Relaxed crystal structures

SrGdPt8B2 (P6/mmm), relaxed in r2SCAN:
{"group": "P6/mmm", "cell": {"a": 5.464, "c": 7.618}, "sites": [["Sr", "1a", 0, 0, 0], ["Gd", "1b", 0, 0, 0.5], ["Pt", "2d", "1/3", "2/3", 0.5], ["Pt", "6i", 0.5, 0, 0.2], ["B", "2c", "1/3", "2/3", 0]]}

YCo4B (P6/mmm), no spin, relaxed in r2SCAN:
{"group": "P6/mmm", "cell": {"a": 4.921, "c": 6.761}, "sites": [["Y", "1a", 0, 0, 0], ["Y", "1b", 0, 0, 0.5], ["Co", "2d", "1/3", "2/3", 0.5], ["Co", "6i", 0.5, 0, 0.2158], ["B", "2c", "1/3", "2/3", 0]]}

HfZrCo6B4 (P6/mmm), relaxed in PBE:
{"group": "P6/mmm", "cell": {"a": 4.842, "c": 6.087}, "sites": [["Hf", "1a", 0, 0, 0], ["Zr", "1b", 0, 0, 0.5], ["B", "2d", "1/3", "2/3", 0.5], ["Co", "6i", 0.5, 0, 0.2493], ["B", "2c", "1/3", "2/3", 0]]}

LuScCo6B4 (P6/mmm), no spin, relaxed in r2SCAN:
{"group": "P6/mmm", "cell": {"a": 4.912, "c": 5.86}, "sites": [["Sc", "1a", 0, 0, 0], ["Lu", "1b", 0, 0, 0.5], ["B", "2d", "1/3", "2/3", 0.5], ["Co", "6i", 0.5, 0, 0.247], ["B", "2c", "1/3", "2/3", 0]]}

LuYCo6B4 (P6/mmm), relaxed in r2SCAN:
{"group": "P6/mmm", "cell": {"a": 4.998, "c": 5.869}, "sites": [["Y", "1a", 0, 0, 0], ["Lu", "1b", 0, 0, 0.5], ["B", "2d", "1/3", "2/3", 0.5], ["Co", "6i", 0.5, 0, 0.2519], ["B", "2c", "1/3", "2/3", 0]]}

ScCo3BeB (P6/mmm), relaxed in PBE:
{"group": "P6/mmm", "cell": {"a": 4.909, "c": 6.265}, "sites": [["Sc", "1a", 0, 0, 0], ["Sc", "1b", 0, 0, 0.5], ["Be", "2d", "1/3", "2/3", 0.5], ["Co", "6i", 0.5, 0, 0.2273], ["B", "2c", "1/3", "2/3", 0]]}

LuYOs6B4 (P6/mmm), relaxed in r2SCAN:
{"group": "P6/mmm", "cell": {"a": 5.509, "c": 6.033}, "sites": [["Y", "1a", 0, 0, 0], ["Lu", "1b", 0, 0, 0.5], ["B", "2d", "1/3", "2/3", 0.5], ["Os", "6i", 0.5, 0, 0.2514], ["B", "2c", "1/3", "2/3", 0]]}

HfTaCo6Be2B2 (P6/mmm), relaxed in r2SCAN:
{"group": "P6/mmm", "cell": {"a": 4.791, "c": 6.251}, "sites": [["Ta", "1a", 0, 0, 0], ["Hf", "1b", 0, 0, 0.5], ["Be", "2d", "1/3", "2/3", 0.5], ["Co", "6i", 0.5, 0, 0.2262], ["B", "2c", "1/3", "2/3", 0]]}

HfTiCo6Be2B2 (P6/mmm), no spin, relaxed in r2SCAN:
{"group": "P6/mmm", "cell": {"a": 4.815, "c": 6.159}, "sites": [["Ti", "1a", 0, 0, 0], ["Hf", "1b", 0, 0, 0.5], ["Be", "2d", "1/3", "2/3", 0.5], ["Co", "6i", 0.5, 0, 0.2266], ["B", "2c", "1/3", "2/3", 0]]}

LuScFe6B4 (P6/mmm), relaxed in r2SCAN:
{"group": "P6/mmm", "cell": {"a": 4.936, "c": 6.208}, "sites": [["Sc", "1a", 0, 0, 0], ["Lu", "1b", 0, 0, 0.5], ["B", "2d", "1/3", "2/3", 0.5], ["Fe", "6i", 0.5, 0, 0.247], ["B", "2c", "1/3", "2/3", 0]]}

CeYCo6B4 (P6/mmm), relaxed in r2SCAN:
{"group": "P6/mmm", "cell": {"a": 5.052, "c": 5.873}, "sites": [["Y", "1a", 0, 0, 0], ["Ce", "1b", 0, 0, 0.5], ["B", "2d", "1/3", "2/3", 0.5], ["Co", "6i", 0.5, 0, 0.2497], ["B", "2c", "1/3", "2/3", 0]]}
